Relaxed structures from a DFT study of the bcc Mo(110) / 15.5 O atoms per nm² / hcp Ru(0001) junction

They can include metastable forms and reference structures, such as a clean host or a free molecule. Learned potentials proposed many of the starting structures, and made any amorphous part.

The stack (Mo68O15Ru78), relaxed in r2SCAN under constraints:
161
Lattice="8.1495 0 0 1.4341 11.8579 0 0 0 34" pbc="T T F"
Mo 1.506 0.423 6.5
Mo 4.519 1.27 6.5
Mo 7.532 2.117 6.5
Mo 2.396 2.964 6.5
Mo 5.409 3.811 6.5
Mo 8.422 4.658 6.5
Mo 3.285 5.505 6.5
Mo 6.298 6.352 6.5
Mo 1.162 7.199 6.5
Mo 4.175 8.046 6.5
Mo 7.188 8.893 6.5
Mo 2.051 9.74 6.5
Mo 5.064 10.587 6.5
Mo 8.077 11.434 6.5
Mo 0 0 8.745
Mo 3.013 0.847 8.745
Mo 6.026 1.694 8.745
Mo 0.889 2.541 8.745
Mo 3.902 3.388 8.745
Mo 6.915 4.235 8.745
Mo 1.779 5.082 8.745
Mo 4.792 5.929 8.745
Mo 7.805 6.776 8.745
Mo 2.668 7.623 8.745
Mo 5.681 8.47 8.745
Mo 8.694 9.317 8.745
Mo 3.558 10.164 8.745
Mo 6.571 11.011 8.745
Mo 1.509 0.408 10.995
Mo 4.507 1.275 10.98
Mo 7.54 2.114 10.964
Mo 2.397 2.961 11.002
Mo 5.41 3.809 11.01
Mo 8.436 4.665 11
Mo 3.294 5.466 11.02
Mo 6.301 6.334 10.993
Mo 1.173 7.208 11.002
Mo 4.181 8.04 11.028
Mo 7.166 8.876 10.978
Mo 2.048 9.782 10.968
Mo 5.057 10.599 10.97
Mo 8.07 11.421 10.978
Mo 6.069 1.696 13.126
Mo 0.874 2.471 13.135
Mo 7.061 4.205 13.148
Mo 2.626 7.711 13.063
Mo 6.523 11.041 13.111
Mo 9.452 11.829 13.145
Mo 3.009 0.849 13.212
Mo 1.843 5.087 13.248
Mo 5.632 8.471 13.166
Mo 3.965 3.306 13.274
Mo 4.802 5.834 13.329
Mo 7.86 6.755 13.262
Mo 8.555 9.285 13.251
Mo 3.647 10.185 13.297
O 2.14 9.242 14.407
O 3.119 6.354 14.452
O 6.176 6.965 14.532
O 4.769 4.329 14.985
O 3.45 1.943 15.098
O 4.763 9.061 15.067
O 3.571 11.404 15.134
O 6.149 1.919 15.218
O 0.73 1.984 15.218
O 7.438 4.348 15.239
O 8.795 6.676 15.232
O 7.664 9.056 15.225
O 6.272 11.371 15.227
O 9.019 11.42 15.213
O 2.012 4.334 15.257
Mo 6.159 8.193 16.437
Mo 2.084 1.138 16.524
Mo 4.783 1.125 16.538
Mo 7.525 1.138 16.549
Mo 3.439 3.542 16.517
Mo 6.079 3.531 16.523
Mo 2.177 5.998 16.467
Mo 2.186 10.487 16.473
Mo 4.88 10.567 16.534
Mo 0.689 3.542 16.579
Mo 7.473 5.914 16.59
Mo 7.622 10.594 16.564
Ru 3.524 8.236 16.724
Ru 8.917 8.223 16.665
Ru 4.804 5.862 16.764
Ru 0.728 1.917 18.682
Ru 3.428 1.921 18.678
Ru 6.149 1.92 18.681
Ru 2.087 4.304 18.686
Ru 4.8 4.268 18.732
Ru 7.505 4.297 18.711
Ru 8.899 6.645 18.722
Ru 3.455 6.664 18.744
Ru 6.185 6.678 18.738
Ru 2.123 9.032 18.713
Ru 4.852 9.034 18.745
Ru 7.544 9.03 18.705
Ru 3.5 11.408 18.676
Ru 6.221 11.405 18.685
Ru 8.959 11.404 18.682
Ru 2.102 5.868 20.849
Ru 2.075 1.125 20.885
Ru 4.791 1.12 20.88
Ru 7.511 1.124 20.883
Ru 0.728 3.493 20.893
Ru 3.442 3.491 20.875
Ru 6.159 3.491 20.876
Ru 4.813 5.861 20.914
Ru 7.535 5.869 20.88
Ru 3.475 8.242 20.892
Ru 8.921 8.246 20.886
Ru 6.201 8.25 20.859
Ru 2.14 10.607 20.864
Ru 4.854 10.618 20.869
Ru 7.573 10.612 20.861
Ru 0.718 1.919 22.992
Ru 3.435 1.921 22.984
Ru 6.15 1.919 22.986
Ru 2.089 4.296 22.993
Ru 4.805 4.29 22.991
Ru 7.523 4.294 22.996
Ru 3.461 6.663 22.993
Ru 6.179 6.666 22.997
Ru 8.897 6.664 22.989
Ru 2.121 9.036 22.983
Ru 4.841 9.039 22.99
Ru 7.554 9.036 22.982
Ru 3.496 11.407 22.99
Ru 6.214 11.403 22.981
Ru 8.929 11.406 22.986
Ru 2.074 1.129 25.101
Ru 4.79 1.129 25.101
Ru 7.507 1.129 25.101
Ru 0.731 3.501 25.101
Ru 3.447 3.501 25.101
Ru 6.164 3.501 25.101
Ru 2.104 5.872 25.101
Ru 4.821 5.872 25.101
Ru 7.537 5.872 25.101
Ru 3.477 8.244 25.101
Ru 6.194 8.244 25.101
Ru 8.91 8.244 25.101
Ru 2.134 10.616 25.101
Ru 4.851 10.616 25.101
Ru 7.567 10.616 25.101
Ru 0.718 1.923 27.223
Ru 3.435 1.923 27.223
Ru 6.151 1.923 27.223
Ru 2.092 4.294 27.223
Ru 4.808 4.294 27.223
Ru 7.525 4.294 27.223
Ru 3.465 6.666 27.223
Ru 6.182 6.666 27.223
Ru 8.898 6.666 27.223
Ru 2.122 9.037 27.223
Ru 4.838 9.037 27.223
Ru 7.555 9.037 27.223
Ru 3.495 11.409 27.223
Ru 6.212 11.409 27.223
Ru 8.928 11.409 27.223

The stack (Mo68O15Ru77), relaxed in r2SCAN under constraints:
160
Lattice="8.1495 0 0 1.4341 11.8579 0 0 0 34" pbc="T T F"
Mo 1.506 0.423 6.5
Mo 4.519 1.27 6.5
Mo 7.532 2.117 6.5
Mo 2.396 2.964 6.5
Mo 5.409 3.811 6.5
Mo 8.422 4.658 6.5
Mo 3.285 5.505 6.5
Mo 6.298 6.352 6.5
Mo 1.162 7.199 6.5
Mo 4.175 8.046 6.5
Mo 7.188 8.893 6.5
Mo 2.051 9.74 6.5
Mo 5.064 10.587 6.5
Mo 8.077 11.434 6.5
Mo 0 0 8.745
Mo 3.013 0.847 8.745
Mo 6.026 1.694 8.745
Mo 0.889 2.541 8.745
Mo 3.902 3.388 8.745
Mo 6.915 4.235 8.745
Mo 1.779 5.082 8.745
Mo 4.792 5.929 8.745
Mo 7.805 6.776 8.745
Mo 2.668 7.623 8.745
Mo 5.681 8.47 8.745
Mo 8.694 9.317 8.745
Mo 3.558 10.164 8.745
Mo 6.571 11.011 8.745
Mo 1.485 0.444 10.977
Mo 4.508 1.273 10.951
Mo 7.524 2.106 10.967
Mo 2.378 2.989 11.007
Mo 5.407 3.83 10.977
Mo 8.433 4.637 11.01
Mo 3.271 5.511 11.019
Mo 6.319 6.341 10.978
Mo 4.171 8.021 10.98
Mo 7.219 8.892 10.981
Mo 2.06 9.735 11.017
Mo 5.064 10.58 10.973
Mo 8.085 11.42 10.989
Mo 1.168 7.182 11.064
Mo 3.009 0.87 13.116
Mo 5.962 1.622 13.12
Mo 4 3.39 13.097
Mo 6.919 4.174 13.098
Mo 5.729 8.417 13.105
Mo 3.542 10.215 13.149
Mo 6.447 11.051 13.119
Mo 8.137 0.008 13.206
Mo 7.817 6.758 13.189
Mo 0.908 2.529 13.291
Mo 4.876 5.881 13.289
Mo 2.705 7.631 13.327
Mo 8.774 9.328 13.332
Mo 1.694 5.075 13.486
O 4.214 8.719 14.42
O 7.265 8.352 14.529
O 3.194 6.069 14.646
O 0.345 1.209 15.045
O 1.643 3.553 14.984
O 8.517 5.954 15.032
O 1.658 8.351 15.018
O 8.589 10.663 15.096
O 3.035 1.217 15.187
O 5.762 1.252 15.182
O 4.326 3.638 15.19
O 7.068 3.64 15.153
O 5.707 6.015 15.213
O 3.109 10.736 15.214
O 5.883 10.682 15.169
Mo 4.464 9.731 16.4
Mo 7.193 9.766 16.448
Mo 1.674 0.431 16.521
Mo 4.396 0.407 16.509
Mo 7.124 0.431 16.486
Mo 5.72 2.84 16.498
Mo 2.961 2.858 16.5
Mo 8.463 2.859 16.473
Mo 4.291 5.233 16.506
Mo 7.158 5.206 16.49
Mo 8.559 7.465 16.466
Mo 1.755 9.865 16.511
Ru 3.072 7.46 16.686
Ru 5.795 7.506 16.698
Ru 0.302 1.211 18.637
Ru 3.035 1.203 18.637
Ru 5.753 1.206 18.623
Ru 4.377 3.587 18.643
Ru 7.119 3.584 18.637
Ru 3.104 10.679 18.629
Ru 5.816 10.669 18.628
Ru 8.522 10.696 18.614
Ru 1.669 3.62 18.66
Ru 3.027 5.922 18.711
Ru 5.777 5.932 18.691
Ru 8.519 5.92 18.665
Ru 1.712 8.297 18.673
Ru 4.435 8.334 18.676
Ru 7.182 8.328 18.67
Ru 1.672 0.409 20.821
Ru 4.392 0.409 20.827
Ru 7.107 0.412 20.823
Ru 3.033 2.778 20.815
Ru 5.756 2.776 20.823
Ru 8.481 2.779 20.82
Ru 1.701 5.145 20.849
Ru 4.409 5.156 20.805
Ru 7.138 5.159 20.813
Ru 3.085 7.523 20.84
Ru 5.788 7.531 20.835
Ru 8.504 7.519 20.804
Ru 1.733 9.902 20.797
Ru 4.455 9.89 20.794
Ru 7.174 9.895 20.804
Ru 0.315 1.205 22.929
Ru 3.035 1.204 22.929
Ru 5.749 1.204 22.932
Ru 1.689 3.572 22.936
Ru 4.404 3.577 22.921
Ru 7.12 3.578 22.923
Ru 3.063 5.946 22.943
Ru 5.78 5.942 22.938
Ru 8.494 5.949 22.945
Ru 1.719 8.325 22.918
Ru 4.436 8.323 22.93
Ru 7.157 8.32 22.925
Ru 3.093 10.687 22.928
Ru 5.811 10.689 22.931
Ru 8.527 10.685 22.922
Ru 1.673 0.413 25.043
Ru 4.39 0.413 25.043
Ru 7.106 0.413 25.043
Ru 3.047 2.784 25.043
Ru 5.763 2.784 25.043
Ru 8.48 2.784 25.043
Ru 1.704 5.156 25.043
Ru 4.42 5.156 25.043
Ru 7.137 5.156 25.043
Ru 3.077 7.528 25.043
Ru 5.793 7.528 25.043
Ru 8.51 7.528 25.043
Ru 1.734 9.899 25.043
Ru 4.45 9.899 25.043
Ru 7.167 9.899 25.043
Ru 0.318 1.206 27.164
Ru 3.034 1.206 27.164
Ru 5.751 1.206 27.164
Ru 1.691 3.578 27.164
Ru 4.408 3.578 27.164
Ru 7.124 3.578 27.164
Ru 3.065 5.949 27.164
Ru 5.781 5.949 27.164
Ru 8.498 5.949 27.164
Ru 1.721 8.321 27.164
Ru 4.438 8.321 27.164
Ru 7.154 8.321 27.164
Ru 3.095 10.693 27.164
Ru 5.811 10.693 27.164
Ru 8.528 10.693 27.164

One of the parted halves (Mo56O6), relaxed in r2SCAN with the first 28 atoms held:
62
Lattice="8.1495 0 0 1.4341 11.8579 0 0 0 34" pbc="T T F"
Mo 1.506 0.423 6.5
Mo 4.519 1.27 6.5
Mo 7.532 2.117 6.5
Mo 2.396 2.964 6.5
Mo 5.409 3.811 6.5
Mo 8.422 4.658 6.5
Mo 3.285 5.505 6.5
Mo 6.298 6.352 6.5
Mo 1.162 7.199 6.5
Mo 4.175 8.046 6.5
Mo 7.188 8.893 6.5
Mo 2.051 9.74 6.5
Mo 5.064 10.587 6.5
Mo 8.077 11.434 6.5
Mo 0 0 8.745
Mo 3.013 0.847 8.745
Mo 6.026 1.694 8.745
Mo 0.889 2.541 8.745
Mo 3.902 3.388 8.745
Mo 6.915 4.235 8.745
Mo 1.779 5.082 8.745
Mo 4.792 5.929 8.745
Mo 7.805 6.776 8.745
Mo 2.668 7.623 8.745
Mo 5.681 8.47 8.745
Mo 8.694 9.317 8.745
Mo 3.558 10.164 8.745
Mo 6.571 11.011 8.745
Mo 1.156 7.204 10.949
Mo 1.516 0.407 10.994
Mo 4.527 1.266 11.028
Mo 7.54 2.095 10.958
Mo 2.398 2.947 11.022
Mo 5.413 3.81 10.989
Mo 8.411 4.648 11.006
Mo 3.258 5.505 10.982
Mo 6.288 6.36 11.019
Mo 4.179 8.042 11.03
Mo 7.21 8.874 10.976
Mo 2.066 9.739 11.038
Mo 5.078 10.56 10.977
Mo 8.09 11.431 11.032
Mo 6.923 4.141 13.13
Mo 1.777 5.147 13.142
Mo 3.044 0.71 13.187
Mo 0.866 2.527 13.213
Mo 3.856 3.439 13.238
Mo 4.811 5.834 13.218
Mo 7.833 6.751 13.223
Mo 2.711 7.52 13.209
Mo 5.711 8.548 13.245
Mo 8.732 9.168 13.202
Mo 6.611 10.884 13.189
Mo 8.138 0.048 13.263
Mo 5.991 1.743 13.252
Mo 3.551 10.181 13.286
O 6.416 0.089 14.37
O 4.264 1.799 14.366
O 2.158 3.557 14.367
O 6.455 5.787 14.366
O 4.089 8.437 14.401
O 1.852 10.235 14.383

One of the parted halves (Mo15O9Ru75), relaxed in r2SCAN with the first 30 atoms held:
99
Lattice="8.1495 0 0 1.4341 11.8579 0 0 0 34" pbc="T T F"
Ru 2.098 1.316 25.055
Ru 4.815 1.316 25.055
Ru 7.531 1.316 25.055
Ru 0.755 3.687 25.055
Ru 3.472 3.687 25.055
Ru 6.188 3.687 25.055
Ru 2.129 6.059 25.055
Ru 4.845 6.059 25.055
Ru 7.562 6.059 25.055
Ru 3.502 8.43 25.055
Ru 6.218 8.43 25.055
Ru 8.935 8.43 25.055
Ru 2.159 10.802 25.055
Ru 4.875 10.802 25.055
Ru 7.592 10.802 25.055
Ru 0.743 2.109 27.176
Ru 3.459 2.109 27.176
Ru 6.176 2.109 27.176
Ru 2.116 4.481 27.176
Ru 4.833 4.481 27.176
Ru 7.549 4.481 27.176
Ru 3.489 6.852 27.176
Ru 6.206 6.852 27.176
Ru 8.922 6.852 27.176
Ru 2.146 9.224 27.176
Ru 4.863 9.224 27.176
Ru 7.579 9.224 27.176
Ru 3.52 11.595 27.176
Ru 6.236 11.595 27.176
Ru 8.953 11.595 27.176
O 6.203 2.156 15.232
O 3.42 2.143 15.266
O 0.766 2.2 15.281
O 4.851 4.529 15.291
O 3.48 6.859 15.265
O 8.861 6.883 15.289
O 4.914 9.168 15.318
O 6.228 11.539 15.261
O 9.019 11.476 15.274
Mo 2.101 1.303 16.495
Mo 4.823 1.309 16.452
Mo 7.535 1.298 16.46
Mo 0.744 3.706 16.541
Mo 3.459 3.713 16.49
Mo 6.221 3.694 16.498
Mo 2.129 6.025 16.473
Mo 7.551 6.047 16.541
Mo 4.872 6.093 16.507
Mo 3.466 8.439 16.505
Mo 8.925 8.433 16.536
Mo 4.853 10.807 16.504
Mo 7.598 10.758 16.492
Mo 6.249 8.41 16.551
Mo 2.177 10.778 16.562
Ru 0.75 2.117 18.63
Ru 3.459 2.117 18.625
Ru 6.178 2.112 18.628
Ru 4.831 4.48 18.637
Ru 3.485 6.851 18.641
Ru 8.92 6.853 18.625
Ru 4.867 9.218 18.636
Ru 6.235 11.589 18.636
Ru 8.961 11.582 18.641
Ru 2.11 4.476 18.673
Ru 7.551 4.48 18.702
Ru 6.211 6.856 18.698
Ru 2.14 9.224 18.701
Ru 7.583 9.221 18.686
Ru 3.52 11.597 18.701
Ru 2.1 1.323 20.831
Ru 4.815 1.317 20.822
Ru 7.532 1.315 20.818
Ru 3.471 3.683 20.842
Ru 6.184 3.683 20.831
Ru 2.126 6.054 20.83
Ru 4.843 6.054 20.828
Ru 7.566 6.06 20.839
Ru 3.504 8.427 20.827
Ru 8.932 8.428 20.849
Ru 2.156 10.805 20.838
Ru 4.879 10.798 20.819
Ru 7.59 10.801 20.836
Ru 0.757 3.685 20.852
Ru 6.222 8.431 20.855
Ru 0.74 2.107 22.939
Ru 3.461 2.109 22.937
Ru 6.173 2.109 22.932
Ru 2.116 4.48 22.947
Ru 4.832 4.479 22.943
Ru 3.489 6.852 22.939
Ru 6.204 6.852 22.949
Ru 8.924 6.851 22.947
Ru 2.147 9.224 22.947
Ru 4.86 9.224 22.943
Ru 3.519 11.596 22.943
Ru 6.236 11.597 22.938
Ru 8.952 11.599 22.94
Ru 7.547 4.478 22.952
Ru 7.578 9.226 22.951

One of the parted halves (Mo56O5), relaxed in r2SCAN with the first 28 atoms held:
61
Lattice="8.1495 0 0 1.4341 11.8579 0 0 0 34" pbc="T T F"
Mo 1.506 0.423 6.5
Mo 4.519 1.27 6.5
Mo 7.532 2.117 6.5
Mo 2.396 2.964 6.5
Mo 5.409 3.811 6.5
Mo 8.422 4.658 6.5
Mo 3.285 5.505 6.5
Mo 6.298 6.352 6.5
Mo 1.162 7.199 6.5
Mo 4.175 8.046 6.5
Mo 7.188 8.893 6.5
Mo 2.051 9.74 6.5
Mo 5.064 10.587 6.5
Mo 8.077 11.434 6.5
Mo 0 0 8.745
Mo 3.013 0.847 8.745
Mo 6.026 1.694 8.745
Mo 0.889 2.541 8.745
Mo 3.902 3.388 8.745
Mo 6.915 4.235 8.745
Mo 1.779 5.082 8.745
Mo 4.792 5.929 8.745
Mo 7.805 6.776 8.745
Mo 2.668 7.623 8.745
Mo 5.681 8.47 8.745
Mo 8.694 9.317 8.745
Mo 3.558 10.164 8.745
Mo 6.571 11.011 8.745
Mo 3.292 5.5 10.944
Mo 1.504 0.415 10.973
Mo 4.52 1.259 11.019
Mo 7.554 2.125 10.981
Mo 2.398 2.965 11.019
Mo 5.388 3.813 10.991
Mo 8.421 4.672 11.016
Mo 6.305 6.341 11.016
Mo 1.18 7.195 10.996
Mo 4.173 8.049 11.013
Mo 7.172 8.902 10.998
Mo 2.04 9.751 11.028
Mo 5.044 10.609 10.969
Mo 8.068 11.435 11.028
Mo 2.664 7.524 13.149
Mo 5.673 8.56 13.132
Mo 8.111 0.106 13.201
Mo 2.983 0.835 13.226
Mo 6.007 1.805 13.219
Mo 0.9 2.478 13.158
Mo 3.897 3.487 13.161
Mo 6.931 4.13 13.219
Mo 1.796 5.075 13.227
Mo 4.78 5.932 13.221
Mo 7.783 6.877 13.215
Mo 3.579 10.195 13.226
Mo 6.589 10.922 13.247
Mo 8.733 9.269 13.257
O 4.374 1.775 14.363
O 8.543 4.139 14.383
O 6.14 6.936 14.365
O 2.29 9.128 14.363
O 8.251 10.932 14.397

One of the parted halves (Mo15O10Ru75), relaxed in r2SCAN with the first 30 atoms held:
100
Lattice="8.1495 0 0 1.4341 11.8579 0 0 0 34" pbc="T T F"
Ru 2.098 1.316 25.055
Ru 4.815 1.316 25.055
Ru 7.531 1.316 25.055
Ru 0.755 3.687 25.055
Ru 3.472 3.687 25.055
Ru 6.188 3.687 25.055
Ru 2.129 6.059 25.055
Ru 4.845 6.059 25.055
Ru 7.562 6.059 25.055
Ru 3.502 8.43 25.055
Ru 6.218 8.43 25.055
Ru 8.935 8.43 25.055
Ru 2.159 10.802 25.055
Ru 4.875 10.802 25.055
Ru 7.592 10.802 25.055
Ru 0.743 2.109 27.176
Ru 3.459 2.109 27.176
Ru 6.176 2.109 27.176
Ru 2.116 4.481 27.176
Ru 4.833 4.481 27.176
Ru 7.549 4.481 27.176
Ru 3.489 6.852 27.176
Ru 6.206 6.852 27.176
Ru 8.922 6.852 27.176
Ru 2.146 9.224 27.176
Ru 4.863 9.224 27.176
Ru 7.579 9.224 27.176
Ru 3.52 11.595 27.176
Ru 6.236 11.595 27.176
Ru 8.953 11.595 27.176
O 0.755 2.1 15.281
O 3.449 2.11 15.285
O 4.838 4.476 15.282
O 7.559 4.48 15.28
O 3.495 6.842 15.276
O 8.934 6.842 15.28
O 4.83 9.225 15.277
O 7.596 9.173 15.257
O 6.215 11.627 15.257
O 9.034 11.572 15.294
Mo 2.103 1.291 16.509
Mo 4.838 1.317 16.495
Mo 7.517 1.321 16.494
Mo 0.775 3.688 16.499
Mo 3.462 3.69 16.499
Mo 6.196 3.672 16.501
Mo 2.137 6.033 16.499
Mo 4.867 6.067 16.5
Mo 7.554 6.067 16.499
Mo 3.481 8.431 16.505
Mo 6.222 8.407 16.479
Mo 8.954 8.433 16.499
Mo 4.852 10.817 16.485
Mo 7.596 10.794 16.484
Mo 2.18 10.787 16.558
Ru 0.739 2.102 18.646
Ru 3.466 2.107 18.649
Ru 7.554 4.48 18.647
Ru 8.922 6.847 18.649
Ru 4.868 9.224 18.63
Ru 7.581 9.212 18.638
Ru 6.233 11.597 18.644
Ru 8.967 11.594 18.642
Ru 6.178 2.114 18.689
Ru 2.116 4.479 18.689
Ru 4.833 4.477 18.65
Ru 3.493 6.846 18.654
Ru 6.207 6.858 18.682
Ru 2.148 9.224 18.698
Ru 3.52 11.59 18.692
Ru 2.098 1.313 20.837
Ru 4.814 1.313 20.832
Ru 7.534 1.312 20.834
Ru 0.753 3.683 20.837
Ru 3.475 3.684 20.834
Ru 6.19 3.689 20.833
Ru 2.128 6.059 20.834
Ru 4.846 6.056 20.834
Ru 7.562 6.057 20.835
Ru 3.508 8.429 20.826
Ru 6.219 8.431 20.842
Ru 8.931 8.428 20.834
Ru 4.878 10.797 20.832
Ru 7.592 10.795 20.821
Ru 2.159 10.803 20.855
Ru 0.741 2.108 22.942
Ru 3.46 2.109 22.94
Ru 6.175 2.109 22.939
Ru 2.116 4.48 22.937
Ru 4.833 4.48 22.941
Ru 7.548 4.48 22.942
Ru 3.489 6.852 22.941
Ru 6.206 6.852 22.94
Ru 8.923 6.851 22.941
Ru 2.145 9.221 22.945
Ru 4.864 9.223 22.942
Ru 7.578 9.224 22.94
Ru 3.521 11.595 22.946
Ru 6.236 11.594 22.937
Ru 8.95 11.594 22.941

One of the parted halves (Mo56O4), relaxed in r2SCAN with the first 28 atoms held:
60
Lattice="8.1495 0 0 1.4341 11.8579 0 0 0 34" pbc="T T F"
Mo 1.506 0.423 6.5
Mo 4.519 1.27 6.5
Mo 7.532 2.117 6.5
Mo 2.396 2.964 6.5
Mo 5.409 3.811 6.5
Mo 8.422 4.658 6.5
Mo 3.285 5.505 6.5
Mo 6.298 6.352 6.5
Mo 1.162 7.199 6.5
Mo 4.175 8.046 6.5
Mo 7.188 8.893 6.5
Mo 2.051 9.74 6.5
Mo 5.064 10.587 6.5
Mo 8.077 11.434 6.5
Mo 0 0 8.745
Mo 3.013 0.847 8.745
Mo 6.026 1.694 8.745
Mo 0.889 2.541 8.745
Mo 3.902 3.388 8.745
Mo 6.915 4.235 8.745
Mo 1.779 5.082 8.745
Mo 4.792 5.929 8.745
Mo 7.805 6.776 8.745
Mo 2.668 7.623 8.745
Mo 5.681 8.47 8.745
Mo 8.694 9.317 8.745
Mo 3.558 10.164 8.745
Mo 6.571 11.011 8.745
Mo 1.507 0.424 10.947
Mo 4.528 1.259 11.029
Mo 7.547 2.111 10.998
Mo 2.407 2.969 11.018
Mo 5.418 3.788 10.981
Mo 8.43 4.658 11.006
Mo 3.296 5.505 10.987
Mo 6.299 6.353 11.011
Mo 1.151 7.201 10.987
Mo 4.167 8.047 11.006
Mo 7.179 8.917 10.981
Mo 2.04 9.736 11.018
Mo 5.05 10.594 10.998
Mo 8.069 11.446 11.029
Mo 0.885 2.403 13.098
Mo 4.778 5.841 13.146
Mo 7.819 6.865 13.146
Mo 3.563 10.303 13.097
Mo 3.023 0.85 13.248
Mo 6.033 1.819 13.232
Mo 3.856 3.458 13.181
Mo 6.917 4.236 13.222
Mo 1.763 5.087 13.212
Mo 2.685 7.618 13.212
Mo 5.681 8.47 13.222
Mo 8.741 9.247 13.182
Mo 6.564 10.887 13.231
Mo 9.575 11.856 13.248
O 4.388 1.826 14.389
O 8.253 5.233 14.361
O 4.345 7.471 14.36
O 8.209 10.879 14.388

One of the parted halves (Mo15O11Ru75), relaxed in r2SCAN with the first 30 atoms held:
101
Lattice="8.1495 0 0 1.4341 11.8579 0 0 0 34" pbc="T T F"
Ru 2.098 1.316 25.055
Ru 4.815 1.316 25.055
Ru 7.531 1.316 25.055
Ru 0.755 3.687 25.055
Ru 3.472 3.687 25.055
Ru 6.188 3.687 25.055
Ru 2.129 6.059 25.055
Ru 4.845 6.059 25.055
Ru 7.562 6.059 25.055
Ru 3.502 8.43 25.055
Ru 6.218 8.43 25.055
Ru 8.935 8.43 25.055
Ru 2.159 10.802 25.055
Ru 4.875 10.802 25.055
Ru 7.592 10.802 25.055
Ru 0.743 2.109 27.176
Ru 3.459 2.109 27.176
Ru 6.176 2.109 27.176
Ru 2.116 4.481 27.176
Ru 4.833 4.481 27.176
Ru 7.549 4.481 27.176
Ru 3.489 6.852 27.176
Ru 6.206 6.852 27.176
Ru 8.922 6.852 27.176
Ru 2.146 9.224 27.176
Ru 4.863 9.224 27.176
Ru 7.579 9.224 27.176
Ru 3.52 11.595 27.176
Ru 6.236 11.595 27.176
Ru 8.953 11.595 27.176
O 2.154 4.433 15.241
O 7.525 4.433 15.241
O 3.486 6.899 15.241
O 6.221 6.894 15.242
O 0.734 2.058 15.285
O 4.843 4.408 15.26
O 8.929 6.966 15.27
O 4.871 9.212 15.278
O 3.508 11.595 15.275
O 8.944 11.563 15.282
O 6.273 11.667 15.285
Mo 4.852 6.045 16.442
Mo 2.127 1.315 16.509
Mo 7.51 1.311 16.499
Mo 3.478 3.648 16.493
Mo 6.201 3.647 16.493
Mo 0.763 3.676 16.488
Mo 2.137 6.042 16.456
Mo 7.569 6.041 16.457
Mo 3.487 8.438 16.495
Mo 6.241 8.429 16.498
Mo 2.167 10.763 16.502
Mo 4.882 10.799 16.502
Mo 7.602 10.761 16.5
Mo 4.817 1.305 16.55
Mo 8.942 8.431 16.551
Ru 0.742 2.094 18.648
Ru 4.836 4.472 18.635
Ru 3.494 6.858 18.627
Ru 6.209 6.854 18.628
Ru 8.926 6.867 18.645
Ru 3.519 11.6 18.646
Ru 8.958 11.591 18.632
Ru 3.464 2.105 18.711
Ru 6.172 2.1 18.707
Ru 2.123 4.474 18.655
Ru 7.547 4.475 18.655
Ru 2.145 9.218 18.707
Ru 4.863 9.206 18.655
Ru 7.583 9.215 18.714
Ru 6.249 11.606 18.655
Ru 2.099 1.312 20.841
Ru 7.532 1.309 20.844
Ru 0.757 3.682 20.81
Ru 3.477 3.69 20.827
Ru 6.187 3.689 20.83
Ru 2.132 6.06 20.822
Ru 4.846 6.059 20.833
Ru 7.562 6.061 20.823
Ru 3.502 8.422 20.841
Ru 6.217 8.421 20.84
Ru 8.937 8.425 20.848
Ru 2.159 10.802 20.841
Ru 4.876 10.798 20.816
Ru 7.596 10.801 20.83
Ru 4.815 1.317 20.851
Ru 0.743 2.11 22.939
Ru 2.114 4.481 22.934
Ru 4.833 4.482 22.939
Ru 7.551 4.481 22.932
Ru 8.922 6.848 22.94
Ru 3.489 6.851 22.936
Ru 6.206 6.851 22.936
Ru 4.863 9.223 22.942
Ru 3.52 11.596 22.938
Ru 6.234 11.594 22.941
Ru 8.953 11.597 22.941
Ru 3.457 2.11 22.953
Ru 6.176 2.11 22.951
Ru 2.147 9.222 22.953
Ru 7.578 9.221 22.952

One of the parted halves (Mo56O6), relaxed in r2SCAN with the first 28 atoms held:
62
Lattice="8.1495 0 0 1.4341 11.8579 0 0 0 34" pbc="T T F"
Mo 1.506 0.423 6.5
Mo 4.519 1.27 6.5
Mo 7.532 2.117 6.5
Mo 2.396 2.964 6.5
Mo 5.409 3.811 6.5
Mo 8.422 4.658 6.5
Mo 3.285 5.505 6.5
Mo 6.298 6.352 6.5
Mo 1.162 7.199 6.5
Mo 4.175 8.046 6.5
Mo 7.188 8.893 6.5
Mo 2.051 9.74 6.5
Mo 5.064 10.587 6.5
Mo 8.077 11.434 6.5
Mo 0 0 8.745
Mo 3.013 0.847 8.745
Mo 6.026 1.694 8.745
Mo 0.889 2.541 8.745
Mo 3.902 3.388 8.745
Mo 6.915 4.235 8.745
Mo 1.779 5.082 8.745
Mo 4.792 5.929 8.745
Mo 7.805 6.776 8.745
Mo 2.668 7.623 8.745
Mo 5.681 8.47 8.745
Mo 8.694 9.317 8.745
Mo 3.558 10.164 8.745
Mo 6.571 11.011 8.745
Mo 1.492 0.428 10.98
Mo 4.512 1.27 11.037
Mo 7.532 2.117 10.968
Mo 2.403 2.964 11.037
Mo 5.423 3.806 10.981
Mo 8.439 4.662 11.032
Mo 3.307 5.475 10.96
Mo 6.313 6.341 11.02
Mo 1.178 7.187 10.99
Mo 4.174 8.046 11.006
Mo 7.171 8.905 10.99
Mo 2.036 9.75 11.02
Mo 5.042 10.616 10.96
Mo 8.059 11.43 11.032
Mo 2.669 7.528 13.122
Mo 5.679 8.563 13.122
Mo 8.14 0.108 13.197
Mo 3.013 0.736 13.248
Mo 6.007 1.775 13.212
Mo 0.907 2.458 13.213
Mo 3.9 3.496 13.249
Mo 6.924 4.125 13.197
Mo 4.778 5.909 13.205
Mo 7.762 6.831 13.235
Mo 8.736 9.26 13.236
Mo 3.571 10.181 13.205
Mo 1.746 5.13 13.275
Mo 6.602 10.961 13.275
O 6.046 6.976 14.347
O 2.302 9.114 14.347
O 4.648 0.832 14.395
O 2.264 3.403 14.395
O 8.186 5.194 14.378
O 8.311 10.897 14.378
